Relaxed structures: In0.3125Ga0.6875As0.3125P0.3125Sb0.375/GaAs0.25Sb0.75 on InP(001)

Each layer is strained to the substrate's lattice, and an alloy is one quasirandom cell.

Bulk In0.3125Ga0.6875As0.3125P0.3125Sb0.375, strained in its (001) plane (5 As, 11 Ga, 5 In, 5 P and 6 Sb atoms), relaxed in r2SCAN+rVV10:
32
Lattice="8.3226 0 0 0 8.3226 0 0 0 11.7571" pbc="T T T"
Ga 4.26 4.35 0.748
In 8.203 4.305 0.779
Ga 4.216 8.157 0.826
In 8.283 8.207 0.883
P 6.119 4.365 2.226
P 6.125 8.141 2.232
Sb 2.169 4.202 2.315
As 2.194 8.234 2.323
In 6.188 2.082 3.439
Ga 2.13 1.97 3.658
Ga 6.148 6.271 3.701
Ga 2.156 6.298 3.894
As 8.249 6.262 5.113
Sb 0.029 2.052 5.178
P 4.225 6.264 5.161
Sb 4.135 2.06 5.253
Ga 4.291 4.335 6.558
Ga 8.186 4.286 6.594
Ga 4.188 8.146 6.615
Ga 8.306 8.184 6.656
As 6.217 0.02 7.989
P 6.212 4.167 7.969
Sb 2.106 4.318 8.004
As 2.119 8.111 8
Ga 6.178 2.132 9.273
In 2.133 1.965 9.427
In 6.178 6.227 9.54
Ga 2.186 6.304 9.682
Sb 8.176 2.067 10.937
As 0.082 6.294 10.913
Sb 4.298 2.076 11.123
P 4.12 6.277 11.104

A superlattice of the two layers (13 As, 40 Ga, 8 In, 8 P and 27 Sb atoms), relaxed in r2SCAN:
96
Lattice="8.3226 0 0 0 8.3226 0 0 0 35.9158" pbc="T T T"
In 8.229 4.155 0.653
Ga 4.265 4.222 0.757
In 8.315 8.299 0.79
Ga 4.183 8.257 0.881
P 6.169 4.297 2.16
P 6.164 8.183 2.179
Sb 2.149 4.192 2.281
As 2.162 8.255 2.332
In 6.213 2.072 3.459
Ga 6.185 6.258 3.608
Ga 2.114 1.986 3.659
Ga 2.141 6.294 3.857
P 4.243 6.256 5.085
As 8.249 6.254 5.081
Sb 0.038 2.054 5.196
Sb 4.132 2.061 5.231
Ga 4.297 4.344 6.517
Ga 8.19 4.293 6.582
Ga 4.199 8.132 6.565
Ga 8.311 8.173 6.633
P 6.211 4.17 7.937
As 6.219 0.013 7.956
Sb 2.116 4.32 7.977
As 2.13 8.1 7.967
Ga 6.179 2.132 9.236
In 2.137 1.958 9.396
In 6.184 6.224 9.507
Ga 2.189 6.302 9.656
Sb 8.173 2.078 10.907
As 0.079 6.291 10.889
Sb 4.307 2.081 11.086
P 4.129 6.278 11.065
In 8.194 4.311 12.525
Ga 4.264 4.358 12.468
Ga 4.225 8.157 12.536
In 8.258 8.214 12.606
Sb 2.18 4.204 14.031
P 6.103 4.382 13.977
P 6.107 8.145 13.979
As 2.199 8.236 13.994
In 6.165 2.093 15.178
Ga 2.146 1.951 15.338
Ga 6.124 6.287 15.478
Ga 2.166 6.325 15.573
Sb 0.049 2.045 16.842
As 8.304 6.295 16.81
P 4.153 6.297 16.944
Sb 4.106 2.059 16.99
Ga 0.007 4.286 18.218
Ga 4.14 4.331 18.301
Ga 0.058 8.212 18.358
Ga 4.089 8.187 18.426
Sb 2.042 4.217 19.843
Sb 6.266 4.195 19.82
As 2.047 8.275 19.845
Sb 6.262 8.279 19.891
Ga 1.996 1.993 21.288
Ga 6.335 2.09 21.388
Ga 6.25 6.219 21.446
Ga 2.056 6.342 21.36
As 0.023 2.067 22.82
Sb 4.144 2.071 22.832
Sb 4.134 6.253 22.949
Sb 0.014 6.251 22.969
Ga 8.319 0.142 24.37
Ga 0.014 4.016 24.355
Ga 4.142 4.116 24.45
Ga 4.163 0.048 24.463
Sb 2.054 0.068 25.981
Sb 6.266 0.068 25.986
Sb 2.052 4.088 25.984
Sb 6.264 4.097 25.985
Ga 2.052 6.237 27.437
Ga 6.268 6.256 27.472
Ga 2.071 2.08 27.647
Ga 6.249 2.067 27.667
As 0.017 2.066 29.047
As 4.141 2.065 29.005
Sb 4.139 6.254 29.007
Sb 0.02 6.253 29.052
Ga 4.161 4.036 30.444
Ga 0.097 0.107 30.545
Ga 4.056 0.125 30.508
Ga -0.001 4.052 30.485
As 2.091 0.099 32.021
Sb 6.223 0.074 31.979
Sb 2.097 4.097 32.029
Sb 6.225 4.075 32.039
Ga 6.178 6.268 33.441
Ga 2.138 6.354 33.367
Ga 2.033 2.005 33.64
Ga 6.3 2.033 33.689
Sb 0.014 6.281 34.846
As 0.004 2.023 35.058
Sb 4.143 6.284 35.067
Sb 4.171 2.039 35.23
